Relaxed surfaces of MoMgB4 (Immm)

Miller indices refer to the conventional cell with roughly a = 3.0 Å, b = 5.3 Å, c = 6.5 Å. A slab's termination, or an adsorbate's site, needn't be the most stable one. Unless it was free, the lattice is the bulk crystal's, which may come from another functional.

A (011) slab (12 B, 3 Mg and 3 Mo atoms), relaxed in r2SCAN with the first 9 atoms held:
18
Lattice="3.025 0 0 1.5125 4.2396 0 0 0 25.6282" pbc="T T F"
B 3.025 1.618 6.226
Mg 1.513 3.469 6.2
B 1.513 1.133 6.635
B 1.513 0.078 8.081
Mo 3.025 1.884 8.472
B 1.513 3.76 8.787
B 1.513 2.713 10.168
Mg 1.513 0.295 10.524
B 3.025 2.116 10.88
B 3.025 1.066 12.211
Mo 1.513 2.915 12.652
B 1.513 0.529 12.956
B 3.025 3.717 14.3
Mg 3.025 1.312 14.618
B 1.513 3.156 15.044
B 1.513 2.055 16.574
Mo 3.025 3.881 16.567
B 3.025 1.387 16.979

A (011) slab (12 B, 3 Mg and 3 Mo atoms), relaxed in r2SCAN with the first 9 atoms held:
18
Lattice="3.025 0 0 1.5125 4.2396 0 0 0 25.6282" pbc="T T F"
B 3.025 1.353 6.162
B 1.513 2.023 6.579
Mo 3.025 3.85 6.572
B 1.513 3.127 8.101
Mg 3.025 1.288 8.519
B 3.025 3.691 8.838
B 1.513 0.499 10.168
Mo 1.513 2.897 10.54
B 3.025 1.056 10.912
B 3.025 2.105 12.264
Mg 1.513 0.259 12.607
B 1.513 2.669 12.978
B 1.513 3.727 14.355
Mo 3.025 1.849 14.668
B 1.513 0.045 15.058
B 1.513 1.101 16.506
B 3.025 1.588 16.915
Mg 1.513 3.438 16.941

A (011) slab with H added as an adsorbate (36 B, 1 H, 9 Mg and 9 Mo atoms), relaxed in r2SCAN with the first 27 atoms held:
55
Lattice="4.5376 4.2396 0 -4.5376 4.2396 0 0 0 25.6282" pbc="T T F"
B 0 1.353 6.162
B -1.513 5.593 6.162
B 1.513 5.593 6.162
B -1.513 2.023 6.579
B 1.513 2.023 6.579
Mo -3.025 3.85 6.572
Mo 0 3.85 6.572
Mo 3.025 3.85 6.572
B 0 6.262 6.579
B -1.513 3.127 8.101
B 1.513 3.127 8.101
B 0 7.367 8.101
Mg 0 1.288 8.519
Mg -1.513 5.528 8.519
Mg 1.513 5.528 8.519
B -3.025 3.691 8.838
B 0 3.691 8.838
B 3.025 3.691 8.838
B -3.025 4.739 10.168
B 0 4.739 10.168
B 3.025 4.739 10.168
Mo -1.513 2.897 10.54
Mo 1.513 2.897 10.54
Mo 0 7.137 10.54
B 0 1.056 10.912
B -1.513 5.296 10.912
B 1.513 5.296 10.912
B 0 2.114 12.266
B -1.512 6.345 12.257
B 1.512 6.345 12.257
Mg -3.028 4.513 12.618
Mg 0 4.512 12.611
Mg 3.028 4.513 12.618
B -1.512 2.68 12.989
B 1.512 2.68 12.989
B 0 6.92 12.97
B 0 7.972 14.332
B -1.518 3.749 14.351
B 1.518 3.749 14.351
Mo -1.504 6.144 14.648
Mo 1.504 6.144 14.648
Mo 0 1.88 14.689
B -3.032 4.294 15.072
B 0 4.305 15.062
B 3.032 4.294 15.072
B -3.056 5.248 16.53
B 3.056 5.248 16.53
B 0 5.295 16.59
Mg -1.517 3.357 16.841
Mg 1.517 3.357 16.841
Mg 0 7.64 16.832
B -1.531 5.68 16.887
B 1.531 5.68 16.887
B 0 1.534 17.108
H 0 2.412 18.009

A (011) slab with N added as an adsorbate (36 B, 9 Mg, 9 Mo and 1 N atoms), relaxed in r2SCAN with the first 27 atoms held:
55
Lattice="4.5376 4.2396 0 -4.5376 4.2396 0 0 0 25.6282" pbc="T T F"
B 0 1.618 6.226
Mg -1.513 3.469 6.2
Mg 1.513 3.469 6.2
B -1.513 5.857 6.226
B 1.513 5.857 6.226
Mg 0 7.708 6.2
B -3.025 5.372 6.635
B 0 5.372 6.635
B 3.025 5.372 6.635
B -3.025 4.318 8.081
B 0 4.318 8.081
B 3.025 4.318 8.081
Mo 0 1.884 8.472
Mo -1.513 6.124 8.472
Mo 1.513 6.124 8.472
B -1.513 3.76 8.787
B 1.513 3.76 8.787
B 0 8 8.787
B -1.513 2.713 10.168
B 1.513 2.713 10.168
B 0 6.953 10.168
Mg -3.025 4.534 10.524
Mg 0 4.534 10.524
Mg 3.025 4.534 10.524
B 0 2.116 10.88
B -1.513 6.355 10.88
B 1.513 6.355 10.88
B 0 1.063 12.212
B -1.513 5.303 12.212
B 1.513 5.307 12.219
Mo -1.509 2.915 12.625
Mo 1.513 2.922 12.647
Mo -0.003 7.155 12.625
B -3.025 4.766 12.954
B 0.004 4.769 12.961
B 3.022 4.769 12.961
B -3.025 3.71 14.292
B -0.004 3.714 14.3
B 3.029 3.714 14.3
Mg -0.004 1.301 14.619
Mg -1.509 5.541 14.619
Mg 1.513 5.549 14.67
B -1.513 3.136 15.014
B 0.001 7.376 15.014
B 1.513 3.137 15.05
B 1.513 2.003 16.487
B -1.482 2.119 16.489
B -0.031 6.358 16.489
Mo -3.025 3.875 16.564
Mo 0.029 3.874 16.646
Mo 2.996 3.874 16.646
B -0.007 1.398 16.982
B -1.506 5.637 16.982
B 1.513 5.825 17.209
N 1.513 4.581 17.897

A (011) slab with N added as an adsorbate (36 B, 9 Mg, 9 Mo and 1 N atoms), relaxed in r2SCAN with the first 27 atoms held:
55
Lattice="4.5376 4.2396 0 -4.5376 4.2396 0 0 0 25.6282" pbc="T T F"
B 0 1.353 6.162
B -1.513 5.593 6.162
B 1.513 5.593 6.162
B -1.513 2.023 6.579
B 1.513 2.023 6.579
Mo -3.025 3.85 6.572
Mo 0 3.85 6.572
Mo 3.025 3.85 6.572
B 0 6.262 6.579
B -1.513 3.127 8.101
B 1.513 3.127 8.101
B 0 7.367 8.101
Mg 0 1.288 8.519
Mg -1.513 5.528 8.519
Mg 1.513 5.528 8.519
B -3.025 3.691 8.838
B 0 3.691 8.838
B 3.025 3.691 8.838
B -3.025 4.739 10.168
B 0 4.739 10.168
B 3.025 4.739 10.168
Mo -1.513 2.897 10.54
Mo 1.513 2.897 10.54
Mo 0 7.137 10.54
B 0 1.056 10.912
B -1.513 5.296 10.912
B 1.513 5.296 10.912
B 0.002 2.115 12.245
B 1.511 6.355 12.245
B -1.513 6.35 12.268
Mg -3.023 4.515 12.618
Mg -0.002 4.515 12.618
Mg 3.025 4.511 12.618
B -1.513 2.69 12.957
B 1.514 2.688 12.974
B -0.002 6.928 12.974
B -1.513 3.728 14.339
B 1.524 3.741 14.358
B -0.011 7.981 14.358
Mo 0.021 1.875 14.633
Mo 1.492 6.115 14.632
Mo -1.513 6.1 14.753
B -3.035 4.286 15.064
B 0.01 4.286 15.063
B 3.025 4.307 15.097
B -3.076 5.436 16.353
B 0.05 5.435 16.351
B 3.026 5.472 16.439
B 0.015 1.767 16.883
Mg -1.512 3.541 16.903
B 1.498 5.997 16.878
B -1.514 6.115 17.092
Mg 1.437 3.655 17.376
Mg 0.069 7.897 17.351
N -1.51 6.947 18.142

A (011) slab (36 B, 9 Mg and 9 Mo atoms), relaxed in r2SCAN with the first 27 atoms held:
54
Lattice="4.5376 4.2396 0 -4.5376 4.2396 0 0 0 25.6282" pbc="T T F"
B 0 1.353 6.162
B -1.513 5.593 6.162
B 1.513 5.593 6.162
B -1.513 2.023 6.579
B 1.513 2.023 6.579
Mo -3.025 3.85 6.572
Mo 0 3.85 6.572
Mo 3.025 3.85 6.572
B 0 6.262 6.579
B -1.513 3.127 8.101
B 1.513 3.127 8.101
B 0 7.367 8.101
Mg 0 1.288 8.519
Mg -1.513 5.528 8.519
Mg 1.513 5.528 8.519
B -3.025 3.691 8.838
B 0 3.691 8.838
B 3.025 3.691 8.838
B -3.025 4.739 10.168
B 0 4.739 10.168
B 3.025 4.739 10.168
Mo -1.513 2.897 10.54
Mo 1.513 2.897 10.54
Mo 0 7.137 10.54
B 0 1.056 10.912
B -1.513 5.296 10.912
B 1.513 5.296 10.912
B 0 2.108 12.262
B -1.513 6.348 12.263
B 1.513 6.347 12.262
Mg -3.025 4.501 12.608
Mg 0 4.5 12.608
Mg 3.025 4.5 12.608
B -1.513 2.672 12.975
B 1.513 2.672 12.975
B 0 6.911 12.975
B -1.513 3.726 14.357
B 1.512 3.726 14.358
B 0 7.966 14.358
Mo 0.001 1.84 14.672
Mo -1.513 6.078 14.674
Mo 1.512 6.08 14.672
B -3.026 4.286 15.064
B 0 4.286 15.064
B 3.025 4.287 15.062
B -3.025 5.379 16.481
B -0.001 5.379 16.481
B 3.025 5.381 16.483
B 0 1.653 16.914
B -1.513 5.896 16.918
B 1.512 5.891 16.912
Mg -1.512 3.483 16.973
Mg 1.514 3.481 16.979
Mg -0.003 7.721 16.978
